Relaxed surfaces of Ge5Sn3S12 (P21)

Miller indices refer to the conventional cell with roughly a = 8.6 Å, b = 10.8 Å, c = 11.4 Å, beta = 95.3°. A slab's termination, or an adsorbate's site, needn't be the most stable one. Unless it was free, the lattice is the bulk crystal's, which may come from another functional.

A (10-1) slab (20 Ge, 48 S and 12 Sn atoms), relaxed in r2SCAN:
80
Lattice="10.8108 0 0 0 13.654 0 0 0 28.6626" pbc="T T F"
S 2.765 5.437 7.128
S 2.587 8.855 7.113
S 2.836 12.284 7.133
S 2.458 2.043 7.183
Ge 2.949 7.165 8.525
Ge 2.41 10.582 8.512
Ge 2.951 0.351 8.554
Ge 2.376 3.79 8.573
S 5.066 0.548 9.2
S 5.07 7.239 9.216
S 0.302 10.736 9.198
S 0.256 3.951 9.266
Sn 6.026 11.635 9.75
Sn 10.153 1.328 9.784
Sn 10.204 8.148 9.754
Ge 5.772 4.861 9.886
S 3.657 10.613 10.33
S 1.739 0.376 10.388
S 3.621 3.876 10.393
S 1.758 7.208 10.362
S 7.167 2.244 11.077
S 9.031 5.571 11.062
S 7.135 9.067 11.062
S 9.062 12.495 11.113
Ge 0.379 4.585 11.576
Sn 4.785 1.299 11.68
Sn 4.717 8.117 11.663
Sn 0.639 11.464 11.682
S 10.486 2.181 12.232
S 5.651 5.478 12.202
S 10.473 8.878 12.234
S 5.698 12.338 12.229
Ge 8.364 2.274 12.901
Ge 7.772 5.66 12.867
Ge 8.362 9.09 12.88
Ge 7.8 12.507 12.914
S 7.936 0.594 14.317
S 8.219 4.012 14.307
S 7.839 7.411 14.264
S 8.263 10.819 14.303
S 2.53 13.536 14.346
S 2.857 3.31 14.36
S 2.433 6.718 14.398
S 2.814 10.117 14.355
Ge 2.395 1.622 15.749
Ge 2.957 5.039 15.783
Ge 2.367 8.469 15.795
Ge 2.958 11.856 15.761
S 0.293 1.792 16.433
S 5.068 5.251 16.428
S 5.08 11.949 16.43
S 0.245 8.652 16.461
Sn 6.044 2.666 16.981
Sn 10.122 6.013 17
Sn 10.19 12.831 16.983
Ge 5.784 9.545 17.086
S 3.657 1.634 17.55
S 1.73 5.062 17.601
S 3.626 8.558 17.6
S 1.762 11.885 17.586
S 7.144 0.1 18.275
S 9.063 3.516 18.332
S 7.163 6.922 18.301
S 9.026 10.253 18.27
Ge 0.366 9.269 18.777
Sn 0.62 2.495 18.913
Sn 4.798 5.981 18.909
Sn 4.748 12.802 18.878
S 10.475 6.891 19.447
S 5.661 10.178 19.396
S 5.708 3.393 19.464
S 10.472 13.581 19.463
Ge 8.356 0.125 20.109
Ge 8.354 6.964 20.137
Ge 7.782 10.34 20.089
Ge 7.815 3.548 20.15
S 8.241 1.846 21.529
S 7.993 5.274 21.55
S 8.171 8.692 21.535
S 7.863 12.086 21.479
